Relaxed point defects in H2C5Si5 (P3m1)

Each is one defect in a periodic cell, named by the atoms that it adds and removes. Nearby atoms may have rearranged, and its site needn't be the most stable one. Unless it was free, the lattice is the bulk crystal's, which may come from another functional.

One Si vacancy (C45H18Si44, charge +1, atomic moments summing to 0.5 μB), relaxed in r2SCAN+rVV10:
107
Lattice="9.2422 0 0 4.6211 8.004 0 0 0 14.9496" pbc="T T T"
H 6.165 0.001 0.009
H 9.249 0.231 0.039
H 7.885 2.57 0.033
H 10.597 2.558 0.023
H 6.151 5.329 0
H 9.245 5.344 0.007
H 7.71 8.002 0.007
C 7.525 2.786 1.044
C 4.634 7.793 1.041
C 1.666 2.74 1.057
C 4.616 2.677 1.096
C 3.083 5.325 1.099
C 6.151 5.329 1.102
C 9.243 5.347 1.109
C 7.712 7.997 1.109
C 10.781 8.001 1.111
Si 3.078 1.745 1.707
Si 6.159 1.749 1.712
Si 4.619 4.447 1.696
Si 7.723 4.48 1.706
Si 10.755 4.46 1.706
Si 6.199 7.117 1.703
Si 9.247 7.118 1.699
Si 12.3 7.122 1.707
C 3.084 1.777 3.582
C 6.155 1.78 3.586
C 4.619 4.446 3.58
C 7.696 4.453 3.584
C 10.783 4.451 3.582
C 6.163 7.108 3.582
C 9.244 7.116 3.588
C 12.321 7.109 3.584
C 9.24 1.78 3.798
Si 1.566 0.877 4.206
Si 4.622 0.89 4.218
Si 7.679 0.877 4.21
Si 3.083 3.56 4.209
Si 6.16 3.562 4.213
Si 9.243 3.589 4.207
Si 4.623 6.224 4.212
Si 7.707 6.231 4.217
Si 10.783 6.228 4.217
C 1.543 0.89 6.108
C 4.623 0.891 6.1
C 7.703 0.891 6.111
C 3.083 3.56 6.094
C 6.164 3.56 6.097
C 9.243 3.562 6.109
C 4.623 6.228 6.097
C 7.705 6.228 6.099
C 10.784 6.229 6.1
Si 0.004 0.001 6.731
Si 3.09 0.001 6.733
Si 6.161 0.002 6.734
Si 1.547 2.674 6.728
Si 4.625 2.673 6.728
Si 7.703 2.674 6.731
Si 3.085 5.34 6.728
Si 6.166 5.341 6.729
Si 9.247 5.348 6.733
C 0.006 0.005 8.627
C 3.087 0.005 8.626
C 6.167 0.005 8.627
C 1.546 2.673 8.625
C 4.627 2.674 8.623
C 7.707 2.674 8.627
C 3.087 5.341 8.623
C 6.167 5.341 8.624
C 9.248 5.342 8.626
Si 1.544 0.892 9.243
Si 4.624 0.893 9.244
Si 7.704 0.892 9.244
Si 3.084 3.561 9.243
Si 6.163 3.561 9.243
Si 9.245 3.561 9.243
Si 4.624 6.226 9.244
Si 7.704 6.227 9.245
Si 10.787 6.227 9.244
C 1.541 0.89 11.137
C 4.622 0.89 11.139
C 7.703 0.89 11.138
C 3.08 3.557 11.137
C 6.163 3.558 11.137
C 9.243 3.558 11.137
C 4.622 6.227 11.137
C 7.703 6.226 11.139
C 10.784 6.226 11.139
Si 3.079 1.778 11.742
Si 6.161 1.778 11.742
Si 9.241 1.778 11.738
Si 4.62 4.445 11.739
Si 7.701 4.446 11.742
Si 10.782 4.445 11.742
Si 6.16 7.114 11.742
Si 9.241 7.114 11.742
Si 12.322 7.113 11.742
H 3.071 1.78 13.241
H 6.163 1.781 13.241
H 9.237 1.776 13.235
H 4.617 4.443 13.238
H 7.7 4.438 13.24
H 10.779 4.435 13.241
H 6.154 7.115 13.24
H 9.241 7.113 13.241
H 12.326 7.113 13.241
H 4.617 2.671 14.945
H 3.081 5.328 14.947

One interstitial Si atom (C45H18Si46, charge +3, atomic moments summing to 0.6 μB), loosely relaxed in r2SCAN+rVV10:
109
Lattice="9.2422 0 0 4.6211 8.004 0 0 0 14.9496" pbc="T T T"
H 9.267 5.35 0.004
H 12.324 5.353 0.01
H 8.126 7.8 -0.001
H 13.472 7.782 -0.001
H 10.798 7.993 0.011
C 0.054 0.03 0.987
C 3.049 0.034 0.988
C 1.556 2.622 0.991
C 6.173 0.01 1.115
C 4.655 2.685 1.087
C 7.685 2.687 1.082
C 3.098 5.337 1.114
C 6.172 5.306 1.081
C 9.245 5.336 1.108
Si 3.172 1.83 1.702
Si 6.173 1.792 1.707
Si 9.173 1.832 1.695
Si 4.64 4.446 1.706
Si 7.707 4.447 1.704
Si 10.796 4.502 1.737
Si 6.174 7.023 1.694
Si 9.297 7.096 1.738
Si 12.299 7.099 1.741
C 3.091 1.783 3.559
C 6.175 1.789 3.586
C 9.259 1.785 3.554
C 10.796 4.445 3.59
C 4.638 4.451 3.586
C 7.713 4.452 3.583
C 6.176 7.124 3.553
C 9.248 7.126 3.591
C 12.346 7.127 3.593
Si 1.555 0.897 4.202
Si 4.645 0.904 4.224
Si 7.71 0.905 4.223
Si 3.105 3.57 4.224
Si 6.178 3.566 4.229
Si 9.249 3.57 4.223
Si 4.639 6.224 4.223
Si 7.717 6.224 4.224
Si 10.8 6.236 4.23
C 1.556 0.898 6.088
C 4.635 0.902 6.103
C 7.72 0.903 6.102
C 3.099 3.563 6.103
C 6.177 3.567 6.111
C 9.256 3.563 6.102
C 4.642 6.234 6.102
C 7.714 6.234 6.102
C 10.799 6.235 6.108
Si 0.016 0.01 6.726
Si 3.1 0.01 6.726
Si 6.18 0.016 6.737
Si 1.558 2.681 6.726
Si 4.641 2.68 6.743
Si 7.718 2.68 6.741
Si 3.103 5.345 6.738
Si 6.179 5.345 6.741
Si 9.257 5.345 6.737
C 0.015 0.009 8.628
C 3.101 0.009 8.629
C 6.179 0.011 8.644
C 1.557 2.682 8.629
C 4.638 2.678 8.643
C 7.719 2.679 8.641
C 3.099 5.347 8.644
C 6.179 5.347 8.641
C 9.258 5.346 8.642
Si 1.554 0.897 9.201
Si 4.634 0.899 9.25
Si 7.718 0.9 9.25
Si 3.096 3.563 9.25
Si 9.255 3.564 9.25
Si 4.639 6.234 9.25
Si 7.714 6.233 9.25
Si 6.176 3.566 9.257
Si 10.797 6.233 9.258
C 1.551 0.895 11.107
C 4.629 0.895 11.174
C 7.716 0.895 11.172
C 3.09 3.56 11.174
C 6.172 3.562 11.156
C 9.255 3.561 11.172
C 4.634 6.233 11.172
C 7.712 6.234 11.172
C 10.794 6.231 11.162
Si 3.076 1.775 11.699
Si 9.263 1.775 11.7
Si 6.17 7.133 11.699
Si 6.171 1.791 11.768
Si 4.638 4.446 11.767
Si 7.703 4.446 11.765
Si 10.791 4.455 11.765
Si 9.255 7.115 11.765
Si 12.329 7.117 11.765
H 2.853 1.645 13.286
H 9.472 1.652 13.281
H 6.168 1.785 13.268
H 4.632 4.446 13.268
H 7.703 4.444 13.267
H 10.787 4.449 13.271
H 9.248 7.114 13.271
H 12.327 7.114 13.269
H 6.169 7.377 13.282
Si 1.555 0.891 14.747
H 4.675 2.697 14.933
H 7.662 2.703 14.929
H 10.816 3.129 14.948
H 6.174 5.278 14.928

Si in place of one H atom (C45H17Si46, charge -3), loosely relaxed in r2SCAN+rVV10:
108
Lattice="9.2422 0 0 4.6211 8.004 0 0 0 14.9496" pbc="T T T"
H 3.078 0.033 0.044
H 6.169 0.006 0.038
H 4.603 2.595 0.047
H 6.179 5.319 0.02
H 9.266 5.271 0.046
H 12.279 5.318 0.033
H 4.608 7.825 0.012
H 7.495 2.73 0.071
H 1.835 2.782 0.152
C 4.621 2.641 1.149
C 3.077 5.325 1.135
C 6.162 5.323 1.122
C 9.246 5.308 1.15
C 4.619 7.937 1.109
C 7.702 7.994 1.148
C 10.781 7.989 1.142
C 1.638 2.692 1.239
C 7.627 2.678 1.165
Si 9.256 1.784 1.474
Si 6.152 1.765 1.743
Si 4.622 4.431 1.695
Si 7.693 4.434 1.72
Si 6.157 7.099 1.703
Si 9.243 7.095 1.706
Si 12.331 7.1 1.711
Si 3.107 1.762 1.775
Si 10.799 4.446 1.757
C 9.247 1.774 3.501
C 3.1 1.76 3.64
C 6.157 1.762 3.618
C 4.623 4.435 3.589
C 7.704 4.443 3.6
C 10.788 4.454 3.627
C 6.165 7.107 3.588
C 9.247 7.107 3.599
C 12.325 7.108 3.596
Si 1.527 0.894 4.183
Si 4.63 0.877 4.237
Si 7.725 0.895 4.184
Si 6.167 3.549 4.21
Si 9.247 3.533 4.184
Si 3.085 3.551 4.22
Si 4.626 6.22 4.202
Si 7.704 6.22 4.207
Si 10.79 6.227 4.222
C 1.535 0.886 6.077
C 4.624 0.888 6.104
C 7.707 0.887 6.076
C 3.085 3.557 6.102
C 6.161 3.555 6.097
C 9.243 3.55 6.078
C 4.623 6.218 6.091
C 7.698 6.221 6.084
C 10.788 6.226 6.095
Si 0.003 0.001 6.708
Si 3.083 0 6.707
Si 6.165 0.002 6.708
Si 1.542 2.669 6.714
Si 4.623 2.671 6.731
Si 7.709 2.668 6.711
Si 3.084 5.336 6.725
Si 6.167 5.337 6.72
Si 9.245 5.34 6.706
C 0.003 0.006 8.593
C 3.088 0.011 8.576
C 6.161 0.012 8.575
C 4.622 2.685 8.619
C 7.707 2.679 8.597
C 10.784 2.681 8.6
C 3.086 5.343 8.614
C 6.168 5.347 8.613
C 9.246 5.359 8.574
Si 1.548 0.89 9.21
Si 4.618 0.89 9.221
Si 7.692 0.887 9.207
Si 6.167 3.56 9.243
Si 9.241 3.584 9.22
Si 4.621 6.233 9.237
Si 7.713 6.241 9.22
Si 10.776 6.237 9.217
Si 3.067 3.559 9.26
C 1.526 0.864 11.058
C 4.599 0.889 11.09
C 7.667 0.861 11.056
C 6.148 3.545 11.131
C 9.212 3.578 11.074
C 4.609 6.213 11.127
C 7.695 6.224 11.102
C 10.771 6.207 11.082
C 3.055 3.544 11.158
Si 6.156 1.75 11.707
Si 9.204 1.756 11.722
Si 4.602 4.431 11.734
Si 7.691 4.435 11.74
Si 6.149 7.121 11.715
Si 9.236 7.11 11.68
Si 12.292 7.112 11.69
Si 3.023 1.752 11.751
Si 10.736 4.417 11.777
H 3.173 1.614 13.227
H 6.109 1.703 13.201
H 4.608 4.433 13.233
H 7.596 4.576 13.223
H 10.753 4.751 13.228
H 6.156 7.118 13.213
H 9.239 7.108 13.186
H 12.263 7.116 13.189
Si 9.492 2.245 13.786

Si in place of one H atom (C45H17Si46, charge -2, atomic moments summing to 0.4 μB), loosely relaxed in r2SCAN+rVV10:
108
Lattice="9.2422 0 0 4.6211 8.004 0 0 0 14.9496" pbc="T T T"
H 3.069 0.011 0.041
H 6.164 0.01 0.045
H 4.616 2.6 0.047
H 6.185 5.322 0.027
H 9.237 5.276 0.042
H 12.289 5.322 0.03
H 4.614 7.818 0.04
H 1.771 2.751 0.109
H 7.443 2.752 0.117
C 4.613 2.639 1.149
C 3.07 5.318 1.133
C 6.159 5.319 1.129
C 9.235 5.305 1.146
C 4.613 7.923 1.138
C 7.695 7.988 1.145
C 10.774 7.987 1.148
C 1.608 2.676 1.198
C 7.61 2.677 1.206
Si 9.234 1.768 1.509
Si 4.617 4.429 1.693
Si 7.686 4.438 1.735
Si 10.788 4.438 1.737
Si 6.155 7.092 1.713
Si 9.237 7.093 1.706
Si 12.319 7.091 1.717
Si 3.094 1.759 1.755
Si 6.135 1.758 1.76
C 9.241 1.773 3.516
C 3.091 1.763 3.628
C 6.148 1.762 3.632
C 4.62 4.437 3.588
C 7.698 4.448 3.612
C 10.783 4.449 3.615
C 6.163 7.106 3.597
C 9.241 7.107 3.6
C 12.319 7.106 3.602
Si 1.527 0.892 4.186
Si 4.62 0.877 4.236
Si 7.718 0.893 4.189
Si 9.243 3.536 4.186
Si 3.083 3.552 4.214
Si 6.162 3.552 4.214
Si 4.623 6.22 4.205
Si 7.703 6.222 4.215
Si 10.784 6.223 4.218
C 1.539 0.89 6.079
C 4.625 0.89 6.107
C 7.71 0.891 6.082
C 3.088 3.561 6.099
C 6.163 3.56 6.099
C 9.246 3.554 6.078
C 4.626 6.223 6.094
C 7.701 6.226 6.091
C 10.79 6.229 6.095
Si 0.007 0.005 6.71
Si 3.086 0.004 6.708
Si 6.168 0.006 6.711
Si 1.545 2.672 6.707
Si 4.628 2.674 6.727
Si 7.71 2.673 6.709
Si 3.088 5.342 6.721
Si 6.168 5.341 6.722
Si 9.248 5.343 6.702
C 0.011 0.014 8.597
C 3.094 0.018 8.579
C 6.168 0.018 8.586
C 4.632 2.69 8.617
C 7.712 2.687 8.596
C 10.792 2.688 8.591
C 3.093 5.353 8.612
C 6.172 5.352 8.614
C 9.252 5.366 8.573
Si 1.558 0.901 9.202
Si 4.626 0.899 9.222
Si 7.702 0.899 9.208
Si 3.079 3.567 9.238
Si 6.176 3.567 9.241
Si 9.252 3.588 9.201
Si 4.629 6.24 9.236
Si 7.719 6.246 9.214
Si 10.782 6.242 9.215
C 1.561 0.88 11.055
C 4.627 0.895 11.104
C 7.691 0.878 11.064
C 3.079 3.558 11.127
C 6.172 3.557 11.135
C 9.244 3.58 11.053
C 4.627 6.228 11.131
C 7.711 6.234 11.091
C 10.787 6.233 11.091
Si 3.067 1.766 11.703
Si 6.182 1.767 11.72
Si 9.245 1.761 11.694
Si 4.623 4.443 11.731
Si 7.721 4.448 11.735
Si 10.763 4.448 11.704
Si 6.171 7.129 11.72
Si 9.245 7.116 11.69
Si 12.319 7.128 11.712
H 3.075 1.716 13.201
H 6.129 1.705 13.213
H 4.606 4.422 13.23
H 10.747 4.502 13.199
H 7.672 4.575 13.218
H 6.202 7.104 13.215
H 9.243 7.098 13.193
H 12.269 7.1 13.207
Si 9.199 2.118 13.832

H in place of one C atom (C44H19Si45, charge +1), loosely relaxed in r2SCAN+rVV10:
108
Lattice="9.2422 0 0 4.6211 8.004 0 0 0 14.9496" pbc="T T T"
H 10.714 2.608 0.008
H 7.734 2.675 0.006
H 9.252 5.317 0.005
H 12.339 5.406 0.006
H 5.276 7.464 0.581
C 6.161 0.018 1.087
C 1.511 2.599 1.11
C 4.589 2.667 1.1
C 7.68 2.662 1.106
C 6.216 5.229 1.088
C 9.265 5.315 1.109
C 3.126 5.377 1.108
C 7.771 7.99 1.075
H 8.706 0.37 1.534
Si 6.28 7.007 1.555
Si 3.081 1.747 1.69
Si 6.132 1.796 1.685
Si 4.65 4.434 1.692
Si 7.731 4.421 1.706
Si 10.79 4.436 1.7
Si 9.262 7.094 1.694
Si 9.169 1.888 1.797
Si 12.197 7.107 1.778
C 6.121 7.13 3.481
C 3.07 1.775 3.574
C 6.146 1.784 3.575
C 9.219 1.804 3.628
C 4.615 4.447 3.576
C 7.701 4.448 3.587
C 10.782 4.448 3.584
C 9.237 7.115 3.577
C 12.301 7.129 3.608
Si 1.532 0.892 4.187
Si 4.61 0.894 4.208
Si 7.674 0.912 4.237
Si 3.081 3.555 4.207
Si 6.155 3.564 4.21
Si 9.238 3.586 4.242
Si 4.616 6.226 4.186
Si 7.683 6.237 4.18
Si 10.76 6.223 4.231
C 1.53 0.89 6.077
C 4.612 0.896 6.092
C 7.688 0.901 6.107
C 3.075 3.562 6.09
C 6.154 3.565 6.094
C 9.234 3.573 6.111
C 4.615 6.237 6.076
C 7.683 6.241 6.075
C 10.772 6.234 6.103
Si 3.071 0.012 6.718
Si 6.151 0.012 6.731
Si 9.235 0.009 6.719
Si 4.616 2.677 6.723
Si 7.693 2.682 6.733
Si 10.779 2.675 6.719
Si 6.152 5.348 6.717
Si 12.32 5.344 6.717
Si 9.229 5.353 6.727
C 3.073 0.011 8.614
C 6.154 0.011 8.621
C 9.235 0.011 8.614
C 4.615 2.678 8.617
C 7.695 2.68 8.623
C 10.777 2.676 8.614
C 6.154 5.348 8.613
C 12.318 5.347 8.612
C 9.232 5.352 8.62
Si 1.53 0.897 9.236
Si 4.61 0.898 9.236
Si 7.693 0.897 9.238
Si 3.072 3.565 9.232
Si 6.151 3.567 9.236
Si 9.233 3.566 9.235
Si 4.612 6.234 9.235
Si 7.689 6.236 9.238
Si 10.774 6.234 9.235
C 1.529 0.895 11.13
C 4.608 0.895 11.13
C 7.69 0.896 11.132
C 3.069 3.564 11.126
C 6.149 3.565 11.13
C 9.233 3.564 11.13
C 4.61 6.232 11.129
C 7.69 6.233 11.132
C 10.773 6.231 11.13
Si 3.066 1.784 11.733
Si 6.147 1.784 11.733
Si 9.229 1.782 11.734
Si 4.606 4.452 11.732
Si 7.689 4.451 11.731
Si 10.771 4.451 11.732
Si 6.147 7.12 11.74
Si 9.23 7.119 11.732
Si 12.311 7.119 11.734
H 3.062 1.785 13.231
H 6.143 1.784 13.232
H 9.227 1.773 13.235
H 4.601 4.449 13.231
H 7.691 4.446 13.231
H 10.772 4.447 13.232
H 6.139 7.119 13.24
H 9.234 7.113 13.231
H 12.315 7.12 13.236
H 3.187 0.016 14.923
H 4.599 2.667 14.946
H 6.215 5.188 14.935
H 10.785 7.979 14.936
